Relaxed structures from a DFT study of a regular Zn-O bond near the interface of amorphous SiO2 on amorphous InGaZnO4 (model 2)

They can include metastable forms and reference structures, such as a clean host or a free molecule. Learned potentials proposed many of the starting structures, and made any amorphous part.

A reaction's end (Ga20H2In20O150Si35Zn20), relaxed in r2SCAN:
247
Lattice="11 0 0 0 11 0 0 0 26.7144" pbc="T T T"
In 10.966 9.041 0.007
In 8.446 5.881 0.129
O 3.493 9.055 0.115
Zn 9.016 1.182 0.239
O 6.994 1.546 0.162
Zn 10.72 3.54 0.612
O 7.214 4.066 0.628
O 6.718 6.985 0.732
O 6.777 9.56 0.869
Zn 5.891 0.264 0.973
O 9.728 10.545 0.965
Ga 2.521 10.513 1.077
Zn 2.648 7.559 1.213
O 9.691 7.785 1.218
O 3.948 6.233 1.643
Zn 2.36 2.527 1.714
O 4.214 0.053 1.755
O 9.541 2.425 1.798
O 1.409 9.168 1.779
O 1.036 4.059 2
O 1.612 0.835 2.139
O 9.112 5.339 2.113
In 8.456 9.233 2.229
Zn 10.557 0.715 2.432
Zn 10.69 6.593 2.352
In 7.894 3.444 2.609
In 5.716 6.636 2.552
O 3.546 3.318 2.933
O 1.48 6.83 2.908
In 2.826 5.228 3.143
O 6.59 1.985 3.334
O 7.462 7.642 3.427
Ga 4.553 10.258 3.418
O 8.925 10.806 3.512
O 6.755 5.071 3.634
Ga 1.614 8.586 3.607
O 3.519 8.751 3.661
O 6.351 10.178 3.729
In 0.046 3.595 3.763
Ga 8.487 5.995 3.839
Zn 4.809 2.383 4.007
O 0.152 1.627 4.232
Zn 1.908 0.819 4.254
Ga 7.346 0.655 4.411
O 9.147 4.074 4.404
O 4.431 6.245 4.36
O 10.056 6.769 4.418
O 3.852 0.611 4.463
O 0.902 10.005 4.588
Zn 10.071 0.078 5.123
O 1.528 4.626 5.051
Zn 6.868 8.668 5.087
Ga 5.709 5.136 5.311
Ga 3.703 7.698 5.399
O 1.779 7.765 5.507
O 8.624 1.337 5.619
O 4.548 3.635 5.573
O 5.015 8.985 5.931
Ga 2.746 3.601 6.108
In 0.233 6.307 6.098
O 6.639 6.716 6.1
O 8.292 9.553 6.076
O 6.17 0.939 6.196
O 2.345 1.782 6.25
In 9.034 3.233 6.403
O 7.027 4.203 6.374
Ga 1.071 9.453 6.429
In 4.302 0.035 6.475
O 3.966 6.62 6.946
O 10.962 10.939 6.902
O 9.543 5.29 7.091
Zn 6.148 2.662 7.223
O 2.672 9.869 7.222
Zn 7.861 0.36 7.257
Ga 7.731 5.772 7.288
Ga 0.877 1.446 7.381
O 10.878 2.983 7.418
O 10.851 8.286 7.407
Zn 5.532 7.712 7.463
Ga 9.027 8.803 7.549
O 2.786 4.074 7.882
O 8.039 2.233 8.102
O 1.06 6.053 8.143
Ga 2.973 5.927 8.302
O 8.174 7.376 8.342
O 4.417 0.581 8.548
Zn 0.063 4.44 8.691
Zn 3.336 2.441 8.815
O 8.354 10.09 8.759
O 1.663 1.358 9.049
O 5.399 3.023 8.961
O 7.228 5.172 9.024
O 5.385 8.715 9.02
In 3.499 9.697 9.139
Ga 0.65 7.773 9.179
O 2.568 7.699 9.461
O 4.265 5.785 9.671
Ga 8.609 2.652 9.777
Ga 8.716 6.123 9.785
Ga 5.676 4.608 9.859
O 0.509 9.531 9.993
Zn 9.826 10.502 9.982
O 9.496 4.328 10.129
O 9.946 1.437 10.162
O 10.316 7.035 10.195
In 7.015 8.886 10.261
In 5.302 1.298 10.372
Ga 0.691 1.896 10.485
O 3.678 2.538 10.798
O 1.024 3.723 10.772
Ga 3.724 7.032 11.02
O 3.462 10.543 11.037
O 7.357 2.109 11.063
O 7.859 7.05 11.156
O 6.094 10.579 11.281
O 8.72 9.673 11.489
Ga 2.736 3.821 11.593
O 5.91 4.684 11.694
In 1.547 10.032 11.733
O 5.301 7.825 11.817
Zn 10.557 4.575 11.875
O 3.004 5.597 12.039
O 0.906 1.024 12.085
In 9.613 7.874 12.228
O 2.696 8.185 12.173
In 7.663 0.358 12.385
Zn 6.902 3.338 12.64
In 4.391 9.594 12.701
O 10.738 6.218 12.782
In 6.634 6.355 12.75
Zn 1.452 6.943 12.966
O 0.276 8.954 13.26
O 6.226 1.754 13.447
O 2.545 3.379 13.371
O 10.313 3.429 13.606
O 8.028 4.681 13.552
O 9.006 0.646 13.83
O 8.109 7.51 13.817
O 2.427 10.319 13.817
In 0.917 2.046 13.856
In 3.272 5.127 14.198
O 5.554 10.411 14.178
O 5.15 6.187 14.361
H 1.973 6.312 14.498
Si 1.107 9.694 14.482
Si 9.149 4.066 14.577
Si 5.613 0.933 14.716
O 0.155 10.926 15.004
O 4.158 1.519 15.147
Si 9.511 10.894 15.136
Si 8.048 8.059 15.337
O 8.89 9.425 15.335
O 8.326 2.986 15.465
O 1.63 2.431 15.685
O 9.826 5.029 15.737
Si 5.195 7.156 15.69
O 3.842 8.043 15.701
O 6.462 8.131 15.706
O 1.319 8.698 15.736
O 6.594 1.097 16.016
Si 3.171 2.402 16.05
O 3.869 3.972 16.076
O 9.182 0.715 16.48
Si 7.981 1.792 16.492
O 8.665 7.166 16.527
Si 2.486 7.994 16.593
O 2.141 6.429 16.873
O 5.14 6.157 16.958
Si 9.343 5.82 17.076
H 1.253 6.212 17.197
Si 4.671 4.67 17.366
O 3.207 1.949 17.587
O 5.973 3.825 17.738
O 7.969 2.332 18.017
O 8.318 4.972 17.985
O 2.722 8.74 18.002
O 10.56 6.265 18.09
O 0.816 0.769 18.412
Si 7.397 3.752 18.513
Si 2.108 1.745 18.741
O 3.728 4.687 18.652
O 1.467 3.145 19.253
O 10.037 9.797 19.31
Si 2.668 8.151 19.516
Si 10.918 0.149 19.617
Si 10.879 6.582 19.683
O 1.21 7.49 19.746
O 3.05 1.027 19.842
O 3.75 7.011 19.809
O 7.287 3.813 20.12
Si 3.82 5.433 20.089
O 9.872 1.196 20.301
O 0.097 5.132 20.395
O 9.735 7.474 20.427
O 3.058 9.365 20.482
Si 1.261 4.005 20.611
Si 9.329 9.043 20.612
O 5.218 5.209 20.808
O 0.997 10.854 20.818
O 7.717 9.121 20.911
Si 2.605 10.863 20.86
O 2.61 4.834 20.968
Si 6.466 4.395 21.397
O 7.748 0.604 21.846
Si 9.367 0.662 21.761
O 0.994 2.916 21.778
O 9.82 10.052 21.839
O 5.592 10.022 22.238
Si 7.201 10.083 22.157
O 3.261 0.265 22.254
O 5.885 3.166 22.28
O 7.325 5.412 22.286
O 10 1.606 22.901
Si 0.441 2.309 23.167
Si 4.495 10.787 23.157
O 8.752 7.444 23.311
O 9.616 5.035 23.399
Si 8.244 5.906 23.526
O 7.789 9.77 23.643
Si 5.425 2.671 23.731
O 5.229 1.071 23.811
O 1.317 1.234 24.022
O 3.989 3.326 24.192
O 0.462 3.513 24.227
O 0.934 6.033 24.256
Si 8.828 8.712 24.325
O 3.853 9.882 24.313
Si 10.769 4.928 24.5
O 6.554 3.087 24.821
O 3.222 7.337 24.785
O 10.281 9.193 24.773
O 7.595 5.722 24.963
Si 3.984 8.66 25.348
Si 2.051 6.378 25.373
O 5.568 8.353 25.427
Si 1.179 1.283 25.648
Si 3.463 3.52 25.712
O 8.136 8.281 25.753
O 2.738 4.953 25.881
O 10.238 4.941 26.052
O 10.773 1.86 26.205
O 2.382 2.355 26.236
O 1.504 10.815 26.239
Si 6.386 3.027 26.433
Si 6.723 8.32 26.523
O 1.292 7.16 26.567
O 4.757 3.208 26.686

A reaction's end (Ga20H2In20O150Si35Zn20), relaxed in HSE06:
247
Lattice="11 0 0 0 11 0 0 0 26.7144" pbc="T T T"
In 8.335 5.689 0.049
O 6.947 1.402 0.127
In 10.998 9.043 0.085
O 3.534 9.071 0.131
Zn 9.007 1.147 0.208
O 7.223 3.893 0.525
Zn 10.699 3.515 0.623
O 6.716 6.87 0.735
Zn 5.875 0.099 0.941
O 6.818 9.44 0.913
O 9.746 10.557 0.986
Ga 2.545 10.541 1.11
Zn 2.683 7.583 1.232
O 9.784 7.866 1.357
O 9.49 2.396 1.748
Zn 2.329 2.588 1.732
O 3.98 6.272 1.713
O 4.231 0.033 1.804
O 1.467 9.188 1.812
O 0.972 4.085 2.032
O 9.047 5.333 2.056
O 1.633 0.871 2.156
Zn 10.723 6.538 2.334
In 8.512 9.241 2.273
Zn 10.555 0.759 2.43
In 7.896 3.432 2.593
In 5.743 6.665 2.597
O 1.505 6.845 2.941
O 3.507 3.361 2.976
In 2.863 5.283 3.206
O 6.599 2.031 3.392
O 7.471 7.649 3.453
Ga 4.556 10.281 3.484
O 8.924 10.827 3.537
O 6.759 5.08 3.643
Ga 1.635 8.601 3.637
O 3.53 8.776 3.731
In 0.086 3.637 3.842
Ga 8.496 5.989 3.802
O 6.351 10.205 3.775
Zn 4.799 2.417 4.022
O 0.151 1.658 4.224
Zn 1.907 0.838 4.266
Ga 7.355 0.677 4.425
O 9.149 4.061 4.376
O 4.447 6.281 4.422
O 10.079 6.7 4.405
O 3.855 0.641 4.511
O 0.916 10.021 4.614
Zn 10.084 0.118 5.142
O 1.545 4.67 5.087
Zn 6.881 8.693 5.118
Ga 5.737 5.158 5.329
Ga 3.714 7.734 5.461
O 1.784 7.798 5.543
O 8.616 1.35 5.646
O 4.561 3.68 5.589
O 5.027 9.024 5.977
Ga 2.77 3.648 6.14
In 0.247 6.365 6.108
O 6.635 6.731 6.137
O 8.303 9.574 6.108
O 6.164 0.974 6.255
O 2.34 1.843 6.27
In 9.008 3.251 6.387
O 7.044 4.231 6.405
In 4.309 0.076 6.523
Ga 1.092 9.504 6.462
O 10.996 10.996 6.915
O 3.948 6.702 7.037
O 9.544 5.321 7.086
Zn 7.854 0.391 7.286
Zn 6.155 2.699 7.276
Ga 7.733 5.799 7.321
O 2.693 9.901 7.267
Ga 0.879 1.517 7.402
O 10.855 3.034 7.378
O 10.866 8.345 7.439
Zn 5.55 7.75 7.497
Ga 9.044 8.843 7.58
O 2.809 4.141 7.897
O 8.044 2.283 8.132
O 1.042 6.11 8.164
O 8.209 7.399 8.342
Ga 2.948 5.977 8.367
O 4.403 0.627 8.593
Zn 10.917 4.545 8.597
O 8.366 10.122 8.787
Zn 3.319 2.531 8.88
O 5.397 3.081 9.007
O 1.636 1.485 9.08
O 7.173 5.268 9.064
O 5.416 8.748 9.06
Ga 0.64 7.829 9.223
In 3.542 9.711 9.17
O 2.549 7.749 9.54
Ga 8.594 2.706 9.811
O 4.154 5.773 9.81
Ga 8.687 6.197 9.82
Ga 5.639 4.667 9.916
O 0.481 9.58 10.041
Zn 9.815 10.582 10.031
O 9.48 4.399 10.129
O 9.947 1.517 10.185
O 10.301 7.09 10.229
In 7.026 8.979 10.294
In 5.28 1.362 10.401
Ga 0.677 1.997 10.532
O 3.7 2.647 10.856
O 1.037 3.788 10.911
O 7.347 2.165 11.1
Ga 3.677 7.075 11.139
O 3.468 10.564 11.052
O 7.852 7.15 11.177
O 6.086 10.652 11.285
O 8.705 9.747 11.528
Ga 2.739 3.896 11.693
O 5.92 4.761 11.742
In 1.553 10.103 11.735
Zn 10.568 4.679 11.918
O 5.271 7.868 11.88
O 0.91 1.091 12.103
O 2.988 5.669 12.249
In 9.632 7.957 12.245
O 2.681 8.256 12.264
In 7.611 0.409 12.434
Zn 6.911 3.398 12.674
In 4.373 9.643 12.741
O 10.75 6.319 12.831
In 6.665 6.433 12.768
Zn 1.44 7.049 13.17
O 0.293 9.056 13.293
O 6.191 1.833 13.493
O 2.611 3.414 13.466
O 10.34 3.467 13.634
O 8.069 4.727 13.554
O 8.14 7.584 13.831
O 2.433 10.47 13.785
O 8.952 0.691 13.86
In 0.951 2.108 13.876
O 5.598 10.468 14.155
In 3.462 5.088 14.275
O 5.27 6.223 14.414
Si 1.126 9.849 14.472
Si 9.162 4.09 14.592
Si 5.625 0.97 14.75
O 0.153 0.057 14.981
O 2.177 6.527 15.05
Si 9.518 10.963 15.147
O 4.179 1.508 15.244
O 8.303 3.009 15.444
Si 8.149 8.1 15.361
O 8.971 9.473 15.351
O 4.027 8.235 15.638
O 1.657 2.384 15.72
Si 5.292 7.228 15.717
O 1.433 8.92 15.749
O 9.828 5.011 15.772
O 6.587 8.148 15.808
O 6.614 1.11 16.039
Si 2.516 7.774 16.044
Si 3.178 2.384 16.132
O 3.883 3.962 16.146
O 9.196 0.768 16.5
Si 7.988 1.832 16.494
O 8.825 7.216 16.509
H 1.173 4.435 16.733
O 5.089 6.198 16.95
Si 9.364 5.828 17.096
H 1.426 4.937 17.215
Si 4.652 4.719 17.419
O 2.524 7.493 17.618
O 3.181 1.953 17.676
O 5.915 3.858 17.839
O 8.217 5.041 17.916
O 7.965 2.393 18.007
O 10.495 6.195 18.19
O 0.773 0.774 18.424
Si 7.386 3.801 18.514
O 3.657 4.814 18.659
Si 2.047 1.756 18.8
Si 2.571 7.902 19.181
O 1.427 3.159 19.295
O 9.891 9.773 19.274
O 2.984 9.439 19.43
Si 10.878 0.048 19.577
Si 10.848 6.545 19.734
O 1.135 7.511 19.776
O 2.929 1.052 19.964
O 3.655 7.039 19.987
O 7.34 3.838 20.12
Si 3.808 5.452 20.147
O 9.947 1.134 20.359
O 0.135 5.136 20.5
O 9.711 7.435 20.481
Si 2.58 10.58 20.516
Si 9.315 8.998 20.622
O 0.984 10.505 20.64
Si 1.275 3.991 20.671
O 5.264 5.254 20.737
O 2.663 4.753 21.032
O 7.725 9.062 20.975
Si 6.492 4.441 21.362
Si 9.415 0.599 21.801
O 1.006 2.883 21.812
O 9.844 9.991 21.847
O 7.797 0.544 21.911
O 3.227 10.428 21.956
O 5.862 3.254 22.25
O 7.373 5.458 22.217
Si 7.276 10.017 22.237
O 5.688 9.881 22.326
O 10.051 1.533 22.945
Si 4.421 10.598 23.004
Si 0.47 2.28 23.198
O 4.853 1.108 23.348
O 9.629 4.994 23.404
O 8.807 7.396 23.369
Si 8.261 5.87 23.499
Si 5.293 2.628 23.602
O 7.874 9.729 23.724
O 1.386 1.23 24.039
O 3.945 3.363 24.175
O 0.472 3.492 24.246
O 0.941 6.013 24.295
Si 8.883 8.645 24.396
O 3.924 9.912 24.364
Si 10.777 4.906 24.509
O 6.441 2.793 24.743
O 3.222 7.361 24.797
O 7.527 5.607 24.881
O 10.318 9.136 24.863
Si 2.066 6.389 25.394
Si 4.014 8.662 25.369
O 5.592 8.31 25.467
Si 1.206 1.286 25.664
Si 3.459 3.533 25.705
O 8.171 8.143 25.794
O 2.777 4.978 25.904
O 10.211 4.918 26.047
O 10.785 1.841 26.193
O 2.368 2.392 26.253
O 1.544 10.833 26.27
Si 6.345 2.862 26.361
O 1.322 7.158 26.599
Si 6.754 8.217 26.552
O 4.749 3.166 26.655

A reaction's end (Ga20H2In20O150Si35Zn20), relaxed in HSE06:
247
Lattice="11 0 0 0 11 0 0 0 26.7144" pbc="T T T"
In 10.97 9.051 0.011
O 6.962 1.505 0.136
In 8.401 5.794 0.092
O 3.502 9.069 0.088
Zn 9.008 1.174 0.205
Zn 10.709 3.536 0.617
O 7.202 4.016 0.621
O 6.739 6.947 0.726
Zn 5.873 0.189 0.913
O 6.799 9.513 0.868
O 9.736 10.556 0.951
Ga 2.525 10.529 1.071
Zn 2.669 7.577 1.199
O 9.732 7.831 1.251
Zn 2.348 2.558 1.718
O 3.974 6.264 1.667
O 4.22 0.034 1.755
O 9.502 2.412 1.752
O 1.435 9.177 1.772
O 1.007 4.066 2.016
O 1.628 0.852 2.132
O 9.097 5.348 2.076
In 8.487 9.239 2.222
Zn 10.711 6.583 2.323
Zn 10.555 0.745 2.408
In 7.907 3.439 2.612
In 5.741 6.644 2.558
O 3.529 3.347 2.947
O 1.5 6.84 2.906
In 2.854 5.263 3.155
O 6.601 2.018 3.369
O 7.471 7.651 3.421
Ga 4.553 10.276 3.432
O 8.922 10.806 3.503
O 6.773 5.085 3.632
Ga 1.633 8.598 3.602
O 3.528 8.769 3.682
O 6.345 10.193 3.744
In 0.086 3.619 3.808
Ga 8.501 6.003 3.803
Zn 4.803 2.402 4.011
O 0.15 1.642 4.201
Zn 1.907 0.824 4.254
Ga 7.352 0.659 4.398
O 9.165 4.065 4.373
O 4.449 6.264 4.368
O 10.073 6.739 4.399
O 3.856 0.622 4.483
O 0.915 10.01 4.585
Zn 10.08 0.093 5.111
O 1.544 4.653 5.059
Zn 6.875 8.68 5.088
Ga 5.729 5.149 5.308
Ga 3.711 7.712 5.408
O 1.785 7.785 5.505
O 8.617 1.332 5.613
O 4.558 3.666 5.57
O 5.023 8.993 5.943
Ga 2.764 3.628 6.116
In 0.248 6.344 6.082
O 6.635 6.711 6.114
O 8.298 9.554 6.084
O 6.166 0.947 6.222
O 2.333 1.822 6.238
In 9.014 3.227 6.37
O 7.045 4.207 6.372
Ga 1.088 9.477 6.431
In 4.319 0.033 6.491
O 10.987 10.964 6.884
O 3.946 6.652 6.962
O 9.551 5.295 7.06
Zn 6.16 2.674 7.238
O 2.687 9.882 7.235
Zn 7.86 0.36 7.256
Ga 7.741 5.774 7.289
Ga 0.877 1.48 7.374
O 10.853 2.994 7.368
O 10.861 8.314 7.408
Zn 5.525 7.715 7.472
Ga 9.035 8.809 7.553
O 2.805 4.099 7.882
O 8.048 2.242 8.103
O 1.046 6.071 8.125
Ga 2.958 5.946 8.313
O 8.198 7.37 8.323
O 4.408 0.589 8.564
Zn 10.937 4.504 8.582
Zn 3.325 2.469 8.841
O 8.357 10.085 8.763
O 1.64 1.416 9.048
O 5.406 3.042 8.973
O 7.213 5.205 9.024
O 5.395 8.724 9.031
In 3.514 9.693 9.148
Ga 0.638 7.789 9.186
O 2.551 7.704 9.472
O 4.248 5.797 9.688
Ga 8.611 2.656 9.779
Ga 8.693 6.153 9.795
Ga 5.668 4.632 9.865
O 0.491 9.537 10.012
Zn 9.812 10.513 10.002
O 9.491 4.345 10.104
O 9.945 1.448 10.174
O 10.297 7.055 10.195
In 7.008 8.924 10.269
In 5.317 1.323 10.357
Ga 0.683 1.905 10.509
O 3.704 2.551 10.815
O 1.028 3.697 10.877
Ga 3.699 7.027 11.047
O 3.435 10.506 11.045
O 7.362 2.117 11.071
O 7.834 7.084 11.158
O 6.084 10.608 11.268
O 8.694 9.683 11.501
Ga 2.744 3.802 11.639
O 5.933 4.706 11.693
In 1.529 10.021 11.743
O 5.267 7.83 11.845
Zn 10.553 4.582 11.88
O 0.904 1.015 12.101
O 3.012 5.581 12.07
In 9.589 7.886 12.236
O 2.666 8.171 12.188
In 7.636 0.365 12.397
Zn 6.894 3.346 12.652
In 4.356 9.589 12.71
O 10.708 6.234 12.773
In 6.614 6.374 12.754
Zn 1.427 6.936 12.993
O 0.255 8.953 13.262
O 2.582 3.369 13.418
O 6.22 1.756 13.458
O 10.309 3.414 13.618
O 8.023 4.664 13.585
O 8.083 7.511 13.823
O 2.404 10.306 13.821
O 8.954 0.582 13.862
In 0.928 2.062 13.853
In 3.274 5.133 14.216
O 5.526 10.417 14.161
O 5.148 6.18 14.378
H 1.959 6.284 14.534
Si 1.084 9.688 14.485
Si 9.147 4.041 14.594
Si 5.603 0.929 14.717
O 0.13 10.905 15.017
O 4.158 1.521 15.157
Si 9.492 10.853 15.162
Si 8.033 8.031 15.352
O 8.905 9.373 15.379
O 8.343 2.951 15.484
O 1.626 2.399 15.689
O 9.832 5 15.749
Si 5.186 7.151 15.702
O 3.832 8.031 15.7
O 6.449 8.127 15.72
O 1.311 8.682 15.726
O 6.584 1.077 16.014
Si 3.164 2.397 16.055
O 3.849 3.971 16.09
O 9.155 0.671 16.505
Si 7.97 1.759 16.5
O 8.62 7.105 16.527
Si 2.477 7.99 16.588
O 2.122 6.433 16.885
O 5.117 6.156 16.968
Si 9.342 5.788 17.082
H 1.229 6.231 17.198
Si 4.674 4.661 17.366
O 3.205 1.945 17.59
O 5.995 3.83 17.684
O 7.943 2.297 18.026
O 8.353 4.926 18.009
O 2.717 8.743 17.99
O 10.556 6.267 18.081
O 0.819 0.773 18.415
Si 7.39 3.728 18.502
Si 2.112 1.742 18.745
O 3.773 4.659 18.679
O 1.478 3.142 19.26
O 10.038 9.801 19.298
Si 2.668 8.144 19.497
Si 10.924 0.145 19.612
Si 10.882 6.582 19.671
O 1.212 7.486 19.73
O 3.052 1.017 19.841
O 3.747 7.003 19.782
O 7.234 3.805 20.1
Si 3.826 5.435 20.097
O 9.883 1.19 20.299
O 0.102 5.134 20.38
O 9.745 7.479 20.413
O 3.064 9.352 20.465
Si 1.263 4.011 20.607
Si 9.338 9.044 20.595
O 1.003 10.835 20.803
Si 2.609 10.844 20.846
O 5.205 5.239 20.855
O 7.73 9.121 20.896
O 2.606 4.844 20.965
Si 6.458 4.402 21.391
O 7.766 0.596 21.846
Si 9.381 0.655 21.754
O 0.991 2.932 21.778
O 9.828 10.047 21.825
Si 7.222 10.076 22.148
O 3.263 0.231 22.244
O 5.615 10.022 22.219
O 5.89 3.176 22.28
O 7.356 5.406 22.25
O 10.013 1.598 22.892
Si 4.511 10.776 23.134
Si 0.444 2.315 23.162
O 8.764 7.432 23.304
O 9.626 5.034 23.394
Si 8.253 5.898 23.503
O 7.804 9.752 23.632
Si 5.421 2.668 23.72
O 5.223 1.072 23.781
O 1.325 1.247 24.015
O 3.99 3.325 24.182
O 0.457 3.513 24.224
O 0.938 6.028 24.259
Si 8.838 8.695 24.321
O 3.9 9.867 24.297
Si 10.771 4.928 24.497
O 6.545 3.066 24.818
O 3.226 7.34 24.766
O 10.282 9.178 24.782
O 7.581 5.702 24.924
Si 3.999 8.65 25.335
Si 2.061 6.383 25.363
O 5.576 8.318 25.441
Si 1.184 1.298 25.639
Si 3.465 3.525 25.697
O 8.145 8.248 25.74
O 2.76 4.965 25.867
O 10.228 4.939 26.042
O 10.778 1.865 26.191
O 2.376 2.376 26.226
O 1.516 10.835 26.233
Si 6.367 2.988 26.425
Si 6.743 8.279 26.519
O 1.312 7.165 26.557
O 4.747 3.198 26.674
